Relaxed structures: Pm-3m LuPd(100) on Fm-3m LiCl(100)

9 cells of LuPd(100) on 8 of LiCl(100), with [001] along [001]; the film is strained by −0.2% and −0.2% in the plane and +0.4% along its normal. The learned potential PET-MAD placed the film on the substrate, for up to three pairs of terminations. DFT then relaxed up to 6 Å on each side of the interface, with the rest of the substrate held and the rest of the film rigid, and the same atoms of each slab alone.

The interface (64 Cl, 64 Li, 36 Lu and 36 Pd atoms), relaxed in r2SCAN+rVV10:
200
Lattice="7.1879 7.1879 0 -7.1879 7.1879 0 0 0 46.08" pbc="T T F"
Cl -3.591 3.591 7.002
Cl 0.003 3.591 7.002
Cl -7.185 7.185 7.002
Cl -3.591 7.185 7.002
Cl 0.003 7.185 7.002
Cl 3.597 7.185 7.002
Cl -3.591 10.779 7.002
Cl 0.003 10.779 7.002
Li -1.794 1.8 7.179
Li 1.8 1.8 7.179
Li -5.388 5.394 7.179
Li -1.794 5.394 7.179
Li 1.8 5.394 7.179
Li 5.394 5.394 7.179
Li -1.794 8.988 7.179
Li 1.8 8.988 7.179
Li -3.585 3.6 9.543
Li 0.009 3.6 9.543
Li -7.179 7.194 9.543
Li -3.585 7.194 9.543
Li 0.009 7.194 9.543
Li 3.603 7.194 9.543
Li -3.585 10.788 9.543
Li 0.009 10.788 9.543
Cl -1.797 5.388 9.609
Cl 1.797 5.388 9.609
Cl -5.391 8.982 9.609
Cl -1.797 8.982 9.609
Cl 1.797 8.982 9.609
Cl 5.391 8.982 9.609
Cl -1.797 12.576 9.609
Cl 1.797 12.576 9.609
Cl 0 0 12.128
Li -1.797 1.797 12.128
Li 1.797 1.797 12.128
Cl -3.594 3.594 12.128
Cl 0 3.594 12.128
Cl 3.594 3.594 12.128
Li -5.391 5.391 12.128
Li -1.797 5.391 12.128
Li 1.797 5.391 12.128
Li 5.391 5.391 12.128
Cl -3.594 7.188 12.128
Cl 0 7.188 12.128
Cl 3.594 7.188 12.128
Li -1.797 8.985 12.128
Li 1.797 8.985 12.128
Cl 0 10.782 12.128
Li 0 0 14.669
Cl -1.797 1.797 14.669
Cl 1.797 1.797 14.669
Li -3.594 3.594 14.669
Li 0 3.594 14.669
Li 3.594 3.594 14.669
Cl -5.391 5.391 14.669
Cl -1.797 5.391 14.669
Cl 1.797 5.391 14.669
Cl 5.391 5.391 14.669
Li -3.594 7.188 14.669
Li 0 7.188 14.669
Li 3.594 7.188 14.669
Cl -1.797 8.985 14.669
Cl 1.797 8.985 14.669
Li 0 10.782 14.669
Cl 0 0 17.21
Li -1.797 1.797 17.21
Li 1.797 1.797 17.21
Cl -3.594 3.594 17.21
Cl 0 3.594 17.21
Cl 3.594 3.594 17.21
Li -5.391 5.391 17.21
Li -1.797 5.391 17.21
Li 1.797 5.391 17.21
Li 5.391 5.391 17.21
Cl -3.594 7.188 17.21
Cl 0 7.188 17.21
Cl 3.594 7.188 17.21
Li -1.797 8.985 17.21
Li 1.797 8.985 17.21
Cl 0 10.782 17.21
Li 0 0 19.752
Cl -1.797 1.797 19.752
Cl 1.797 1.797 19.752
Li -3.594 3.594 19.752
Li 0 3.594 19.752
Li 3.594 3.594 19.752
Cl -5.391 5.391 19.752
Cl -1.797 5.391 19.752
Cl 1.797 5.391 19.752
Cl 5.391 5.391 19.752
Li -3.594 7.188 19.752
Li 0 7.188 19.752
Li 3.594 7.188 19.752
Cl -1.797 8.985 19.752
Cl 1.797 8.985 19.752
Li 0 10.782 19.752
Cl -0.005 0.005 22.297
Li -1.797 1.798 22.252
Cl -3.59 3.591 22.298
Cl -0.006 3.592 22.298
Cl 3.59 3.599 22.292
Li -5.392 5.393 22.308
Li -1.797 5.412 22.287
Li 1.797 5.391 22.308
Cl -3.599 7.185 22.292
Cl 0.005 7.185 22.291
Cl 3.597 7.194 22.298
Li -5.372 8.987 22.29
Li -1.797 8.986 22.323
Li 1.778 8.987 22.286
Cl 0.004 10.788 22.291
Li -1.797 12.562 22.288
Li -0.004 0.006 24.767
Cl -1.797 1.799 24.842
Li -3.591 3.593 24.766
Li -0.004 3.592 24.767
Li 3.593 3.597 24.811
Cl -1.796 5.405 24.849
Li -3.594 7.19 24.81
Li -0.001 7.191 24.809
Li 3.597 7.193 24.766
Cl -5.379 8.987 24.849
Cl -1.798 8.988 24.828
Cl 1.785 8.987 24.849
Li 0 10.783 24.809
Cl -1.796 12.568 24.849
Cl -5.392 5.394 24.855
Cl 1.795 5.393 24.855
Pd -1.767 1.795 27.494
Pd -1.766 6.466 27.464
Pd -4.274 8.983 27.465
Pd 0.755 8.982 27.463
Pd -1.767 11.497 27.464
Pd -4.183 4.216 27.579
Pd 0.664 4.219 27.572
Pd -6.524 6.556 27.571
Pd 3.004 6.559 27.578
Lu -1.761 8.982 28.765
Lu 0.617 1.794 28.954
Lu -1.76 4.174 28.958
Lu 3.052 4.167 28.957
Lu -4.136 6.609 28.956
Lu 0.61 6.608 28.953
Lu 5.428 6.602 28.956
Lu 3.046 8.982 28.96
Lu 0.611 11.355 28.953
Pd -1.76 1.794 30.644
Pd -1.762 6.631 30.633
Pd -4.114 8.982 30.635
Pd 0.588 8.982 30.631
Pd -1.761 11.334 30.633
Pd -4.176 4.209 30.686
Pd 0.653 4.207 30.684
Pd -6.535 6.568 30.683
Pd 3.012 6.567 30.686
Lu 0.635 1.794 32.348
Lu -1.761 4.19 32.348
Lu 3.031 4.19 32.348
Lu -4.157 6.586 32.348
Lu 0.635 6.586 32.348
Lu 5.427 6.586 32.348
Lu -1.761 8.982 32.348
Lu 3.031 8.982 32.348
Lu 0.635 11.378 32.348
Pd -1.761 1.794 34.052
Pd -4.157 4.19 34.052
Pd 0.635 4.19 34.052
Pd -6.553 6.586 34.052
Pd -1.761 6.586 34.052
Pd 3.031 6.586 34.052
Pd -4.157 8.982 34.052
Pd 0.635 8.982 34.052
Pd -1.761 11.378 34.052
Lu 0.636 1.796 35.727
Lu -1.76 4.192 35.727
Lu 3.032 4.192 35.727
Lu -4.156 6.588 35.727
Lu 0.636 6.588 35.727
Lu 5.428 6.588 35.727
Lu -1.76 8.984 35.727
Lu 3.032 8.984 35.727
Lu 0.636 11.38 35.727
Pd -1.76 1.792 37.52
Pd -4.157 4.188 37.52
Pd 0.635 4.188 37.52
Pd -6.552 6.584 37.52
Pd -1.761 6.584 37.52
Pd 3.031 6.584 37.52
Pd -4.157 8.98 37.52
Pd 0.635 8.98 37.52
Pd -1.76 11.376 37.52
Lu 0.64 1.795 39.075
Lu -1.756 4.191 39.075
Lu 3.036 4.191 39.075
Lu -4.152 6.587 39.075
Lu 0.64 6.587 39.075
Lu 5.432 6.587 39.075
Lu -1.756 8.983 39.075
Lu 3.036 8.983 39.075
Lu 0.64 11.379 39.075

The strained slab of Pm-3m LuPd(100) alone (36 Lu and 36 Pd atoms), relaxed in r2SCAN+rVV10:
72
Lattice="7.1879 7.1879 0 -7.1879 7.1879 0 0 0 25.6" pbc="T T F"
Pd -1.763 1.794 7.048
Pd -4.159 4.189 7.048
Pd 0.633 4.189 7.048
Pd -6.555 6.585 7.048
Pd -1.763 6.585 7.048
Pd 3.029 6.585 7.048
Pd -4.159 8.981 7.048
Pd 0.633 8.981 7.048
Pd -1.763 11.377 7.048
Lu 0.634 1.793 8.434
Lu -1.762 4.189 8.434
Lu 3.03 4.189 8.434
Lu -4.158 6.585 8.434
Lu 0.634 6.585 8.434
Lu 5.426 6.585 8.434
Lu -1.762 8.98 8.434
Lu 3.03 8.98 8.434
Lu 0.634 11.376 8.434
Pd -1.762 1.793 10.195
Pd -4.158 4.189 10.195
Pd 0.634 4.189 10.195
Pd -6.554 6.585 10.195
Pd -1.762 6.585 10.195
Pd 3.03 6.585 10.195
Pd -4.158 8.981 10.195
Pd 0.634 8.981 10.195
Pd -1.762 11.377 10.195
Lu 0.634 1.793 11.879
Lu -1.762 4.189 11.879
Lu 3.03 4.189 11.879
Lu -4.158 6.585 11.879
Lu 0.634 6.585 11.879
Lu 5.426 6.585 11.879
Lu -1.762 8.981 11.879
Lu 3.03 8.981 11.879
Lu 0.634 11.377 11.879
Pd -1.762 1.793 13.583
Pd -4.158 4.189 13.583
Pd 0.634 4.189 13.583
Pd -6.554 6.585 13.583
Pd -1.762 6.585 13.583
Pd 3.03 6.585 13.583
Pd -4.158 8.981 13.583
Pd 0.634 8.981 13.583
Pd -1.762 11.377 13.583
Lu 0.635 1.796 15.258
Lu -1.761 4.192 15.258
Lu 3.031 4.192 15.258
Lu -4.157 6.588 15.258
Lu 0.635 6.588 15.258
Lu 5.427 6.588 15.258
Lu -1.761 8.984 15.258
Lu 3.031 8.984 15.258
Lu 0.635 11.38 15.258
Pd -1.761 1.792 17.051
Pd -4.157 4.188 17.051
Pd 0.635 4.188 17.051
Pd -6.553 6.584 17.051
Pd -1.761 6.584 17.051
Pd 3.031 6.584 17.051
Pd -4.157 8.98 17.051
Pd 0.635 8.98 17.051
Pd -1.761 11.376 17.051
Lu 0.639 1.795 18.606
Lu -1.757 4.191 18.606
Lu 3.035 4.191 18.606
Lu -4.153 6.587 18.606
Lu 0.639 6.587 18.606
Lu 5.431 6.587 18.606
Lu -1.757 8.983 18.606
Lu 3.035 8.983 18.606
Lu 0.639 11.379 18.606

The interface (64 Cl, 64 Li, 36 Lu and 36 Pd atoms), relaxed in r2SCAN+rVV10:
200
Lattice="7.1879 7.1879 0 -7.1879 7.1879 0 0 0 46.08" pbc="T T F"
Cl -3.591 3.591 6.821
Cl 0.003 3.591 6.821
Cl -7.185 7.185 6.821
Cl -3.591 7.185 6.821
Cl 0.003 7.185 6.821
Cl 3.597 7.185 6.821
Cl -3.591 10.779 6.821
Cl 0.003 10.779 6.821
Li -1.794 1.8 6.997
Li 1.8 1.8 6.997
Li -5.388 5.394 6.997
Li -1.794 5.394 6.997
Li 1.8 5.394 6.997
Li 5.394 5.394 6.997
Li -1.794 8.988 6.997
Li 1.8 8.988 6.997
Li -3.585 3.6 9.361
Li 0.009 3.6 9.361
Cl -1.797 5.388 9.427
Cl 1.797 5.388 9.427
Li -7.179 7.194 9.361
Li -3.585 7.194 9.361
Li 0.009 7.194 9.361
Li 3.603 7.194 9.361
Cl -5.391 8.982 9.427
Cl -1.797 8.982 9.427
Cl 1.797 8.982 9.427
Cl 5.391 8.982 9.427
Li -3.585 10.788 9.361
Li 0.009 10.788 9.361
Cl -1.797 12.576 9.427
Cl 1.797 12.576 9.427
Cl 0 0 11.946
Li -1.797 1.797 11.946
Li 1.797 1.797 11.946
Cl -3.594 3.594 11.946
Cl 0 3.594 11.946
Cl 3.594 3.594 11.946
Li -5.391 5.391 11.946
Li -1.797 5.391 11.946
Li 1.797 5.391 11.946
Li 5.391 5.391 11.946
Cl -3.594 7.188 11.946
Cl 0 7.188 11.946
Cl 3.594 7.188 11.946
Li -1.797 8.985 11.946
Li 1.797 8.985 11.946
Cl 0 10.782 11.946
Li 0 0 14.487
Cl -1.797 1.797 14.487
Cl 1.797 1.797 14.487
Li -3.594 3.594 14.487
Li 0 3.594 14.487
Li 3.594 3.594 14.487
Cl -5.391 5.391 14.487
Cl -1.797 5.391 14.487
Cl 1.797 5.391 14.487
Cl 5.391 5.391 14.487
Li -3.594 7.188 14.487
Li 0 7.188 14.487
Li 3.594 7.188 14.487
Cl -1.797 8.985 14.487
Cl 1.797 8.985 14.487
Li 0 10.782 14.487
Cl 0 0 17.028
Li -1.797 1.797 17.028
Li 1.797 1.797 17.028
Cl -3.594 3.594 17.028
Cl 0 3.594 17.028
Cl 3.594 3.594 17.028
Li -5.391 5.391 17.028
Li -1.797 5.391 17.028
Li 1.797 5.391 17.028
Li 5.391 5.391 17.028
Cl -3.594 7.188 17.028
Cl 0 7.188 17.028
Cl 3.594 7.188 17.028
Li -1.797 8.985 17.028
Li 1.797 8.985 17.028
Cl 0 10.782 17.028
Li 0 0 19.57
Cl -1.797 1.797 19.57
Cl 1.797 1.797 19.57
Li -3.594 3.594 19.57
Li 0 3.594 19.57
Li 3.594 3.594 19.57
Cl -5.391 5.391 19.57
Cl -1.797 5.391 19.57
Cl 1.797 5.391 19.57
Cl 5.391 5.391 19.57
Li -3.594 7.188 19.57
Li 0 7.188 19.57
Li 3.594 7.188 19.57
Cl -1.797 8.985 19.57
Cl 1.797 8.985 19.57
Li 0 10.782 19.57
Cl 0.001 0.002 22.09
Li -1.779 1.793 22.113
Cl -0.01 3.594 22.115
Cl 3.59 3.594 22.078
Li -5.398 5.408 22.081
Li -1.777 5.395 22.111
Li 5.352 5.365 22.144
Cl -3.595 7.176 22.108
Cl 0.002 7.186 22.09
Cl 3.593 7.199 22.108
Li -1.833 9.012 22.141
Li 1.791 8.966 22.083
Cl 0.011 10.782 22.119
Li 1.817 1.832 22.17
Cl -3.593 3.594 22.171
Li 1.818 5.359 22.173
Li -0.034 7.229 24.531
Li -0.026 14.342 24.525
Li -0.068 3.594 24.635
Li -3.579 7.129 24.585
Li 3.607 7.252 24.599
Li 0.08 10.783 24.597
Cl -1.73 1.746 24.7
Cl 1.817 1.835 24.706
Cl -1.732 5.439 24.698
Cl 1.817 5.354 24.708
Cl 5.35 5.382 24.666
Cl -5.431 5.456 24.677
Cl 1.758 8.92 24.676
Cl -1.836 8.994 24.659
Li 3.525 10.785 24.676
Li -3.562 10.78 24.807
Lu -1.056 1.236 27.678
Lu 1.45 3.576 27.748
Lu -5.741 5.913 27.659
Lu -1.057 5.921 27.676
Lu 1.448 8.432 27.66
Lu 3.826 5.92 27.764
Lu -3.364 8.423 27.772
Lu -1.032 10.762 27.832
Lu -3.373 3.576 28.027
Pd -0.853 3.581 29.214
Pd 1.37 6.013 29.18
Pd -3.421 6.091 29.231
Pd 3.768 8.246 29.224
Pd -5.821 8.328 29.178
Pd -0.922 8.299 29.155
Pd -0.925 13.227 29.159
Pd -3.428 10.77 29.316
Pd 1.328 10.772 29.299
Lu -1.001 1.189 30.984
Lu 1.399 3.579 31.022
Lu -5.79 5.983 30.99
Lu -0.999 5.97 30.984
Lu 3.797 5.975 31.02
Lu -3.39 8.371 31.021
Lu 1.399 8.365 30.989
Lu -0.997 10.767 31.038
Lu -3.395 3.58 31.1
Pd -0.997 3.579 32.676
Pd -3.393 5.975 32.676
Pd 1.399 5.975 32.676
Pd -5.789 8.371 32.676
Pd -0.997 8.371 32.676
Pd 3.795 8.371 32.676
Pd -3.393 10.767 32.676
Pd 1.399 10.767 32.676
Pd -0.997 13.163 32.676
Lu -0.997 1.183 34.38
Lu -3.393 3.579 34.38
Lu 1.399 3.579 34.38
Lu -5.789 5.975 34.38
Lu -0.997 5.975 34.38
Lu 3.795 5.975 34.38
Lu -3.393 8.371 34.38
Lu 1.399 8.371 34.38
Lu -0.997 10.767 34.38
Pd -0.997 3.578 36.06
Pd -3.393 5.974 36.06
Pd 1.398 5.974 36.06
Pd -5.789 8.37 36.06
Pd -0.997 8.37 36.06
Pd 3.794 8.37 36.06
Pd -3.394 10.765 36.06
Pd 1.398 10.765 36.06
Pd -0.998 13.162 36.06
Lu -0.999 1.179 37.833
Lu -3.395 3.575 37.833
Lu 1.397 3.575 37.833
Lu -5.791 5.971 37.833
Lu -0.999 5.971 37.833
Lu 3.793 5.971 37.833
Lu -3.395 8.367 37.833
Lu 1.397 8.367 37.833
Lu -0.999 10.763 37.833
Pd -1.001 3.578 39.271
Pd -3.397 5.974 39.271
Pd 1.395 5.974 39.271
Pd -5.793 8.37 39.271
Pd -1.001 8.37 39.271
Pd 3.791 8.37 39.271
Pd -3.397 10.766 39.271
Pd 1.395 10.766 39.271
Pd -1.001 13.162 39.271

The strained slab of Pm-3m LuPd(100) alone (36 Lu and 36 Pd atoms), relaxed in r2SCAN+rVV10:
72
Lattice="7.1879 7.1879 0 -7.1879 7.1879 0 0 0 25.6" pbc="T T F"
Lu -1.021 1.182 7.064
Lu -3.416 3.577 7.065
Lu 1.376 3.577 7.063
Lu -5.811 5.974 7.062
Lu -1.02 5.974 7.064
Lu 3.772 5.973 7.064
Lu -3.416 8.369 7.064
Lu 1.377 8.37 7.063
Lu -1.021 10.765 7.062
Pd -1.019 3.579 8.531
Pd -3.417 5.973 8.531
Pd 1.374 5.974 8.53
Pd -5.813 8.369 8.529
Pd -1.019 8.371 8.529
Pd 3.771 8.369 8.531
Pd -3.416 10.765 8.53
Pd 1.373 10.766 8.528
Pd -1.019 13.161 8.529
Lu -1.021 1.182 10.345
Lu -3.417 3.579 10.346
Lu 1.375 3.579 10.345
Lu -5.813 5.974 10.345
Lu -1.021 5.975 10.345
Lu 3.771 5.974 10.345
Lu -3.417 8.37 10.345
Lu 1.375 8.37 10.345
Lu -1.021 10.766 10.345
Pd -1.022 3.578 12.02
Pd -3.418 5.974 12.02
Pd 1.374 5.974 12.02
Pd -5.814 8.37 12.02
Pd -1.022 8.37 12.02
Pd 3.77 8.37 12.02
Pd -3.418 10.766 12.02
Pd 1.374 10.766 12.02
Pd -1.022 13.162 12.02
Lu -1.022 1.182 13.724
Lu -3.418 3.578 13.724
Lu 1.374 3.578 13.724
Lu -5.814 5.974 13.724
Lu -1.022 5.974 13.724
Lu 3.77 5.974 13.724
Lu -3.418 8.37 13.724
Lu 1.374 8.37 13.724
Lu -1.022 10.766 13.724
Pd -1.022 3.576 15.404
Pd -3.418 5.972 15.404
Pd 1.374 5.972 15.404
Pd -5.814 8.368 15.404
Pd -1.022 8.368 15.404
Pd 3.77 8.368 15.404
Pd -3.418 10.764 15.404
Pd 1.374 10.764 15.404
Pd -1.022 13.16 15.404
Lu -1.024 1.178 17.177
Lu -3.42 3.574 17.177
Lu 1.372 3.574 17.177
Lu -5.816 5.97 17.177
Lu -1.024 5.97 17.177
Lu 3.768 5.97 17.177
Lu -3.42 8.366 17.177
Lu 1.372 8.366 17.177
Lu -1.024 10.762 17.177
Pd -1.026 3.577 18.615
Pd -3.422 5.973 18.615
Pd 1.37 5.973 18.615
Pd -5.818 8.369 18.615
Pd -1.026 8.369 18.615
Pd 3.766 8.369 18.615
Pd -3.422 10.764 18.615
Pd 1.37 10.764 18.615
Pd -1.026 13.161 18.615
